Ti5Ni7 (P-3m1)

The starting structure is a guess, made by putting other elements into another crystal's structure, and relaxing or resizing it with learned potentials.

Method
Our DFT code relaxed the cell in r2SCAN, with our DFT code's soft PAW datasets, plane waves to 500 eV, Gaussian smearing of 0.1 eV. That geometry also served for the hybrid HSE06 (our DFT code). A copy was also relaxed with PBEsol (our DFT code) and the machine-learned potential PET-OMat-S.

Computing times, on virtual CPUs of a shared Intel Xeon server
Method | k-points | One run
r2SCAN (our DFT code) | 8×8×4 | 2.2 min on 2 CPUs
r2SCAN (VASP) | 8×8×4 | not given
PBEsol (our DFT code) | 8×8×4 | 89 s on 2 CPUs
r2SCAN+rVV10 (our DFT code) | 8×8×4 | 3.3 min on 1 CPU
HSE06 (our DFT code) | 8×8×4 | 4.8 min on 8 CPUs
HISS (our DFT code) | 8×8×4 | 6.9 min on 8 CPUs
PET-OMat-S | n/a | under 1 s on 1 CPU
One run is the wall time to compute the 12-atom cell from scratch, at fixed geometry with those k-points, plus any analysis of its bands, orbitals and charges, which differs between methods.

The properties listed below are for a state with no moment on Ni. HSE06 tends to make a metal's bands too wide and its moments too large, so a GGA is often nearer to measurement. The density of states is a broadened average over interpolated bands, and can be 20% or more from the value at the Fermi level itself.

Structure
data_Ti5Ni7
_symmetry_space_group_name_H-M 'P-3m1'
_symmetry_Int_Tables_number 164
_cell_length_a 4.783
_cell_length_b 4.783
_cell_length_c 7.727
_cell_angle_alpha 90
_cell_angle_beta 90
_cell_angle_gamma 120
loop_
_atom_site_label
_atom_site_fract_x
_atom_site_fract_y
_atom_site_fract_z
Ti1 0 0 0
Ti2 0.3333 0.6667 0.0592
Ti3 0.3333 0.6667 0.4275
Ni1 0 0 0.5
Ni2 0.3407 0.1704 0.2535

Stability
At 0 K, PBEsol finds no imaginary vibration at the zone centre.

Properties
Property | r2SCAN | HSE06 | PBEsol | PET-OMat-S
Formation energy (eV/atom) | −0.338 | n/a | −0.375 | −0.358
Volume per atom (Å³) | 12.75 | n/a | 12.56 | 13.06
Bulk modulus (GPa) | n/a | n/a | 189 | 165
Density of states within 0.4 eV of E_F (states/eV per atom) | 1.18 | 0.79 | 1.25 | n/a
Shear modulus (GPa) | n/a | n/a | 79 | 69
Debye temperature from elasticity (K) | n/a | n/a | 477 | 448

It has no band gap in r2SCAN, and the states at the Fermi level are mainly Ti d and Ni d. It has none in HSE06 or HISS either.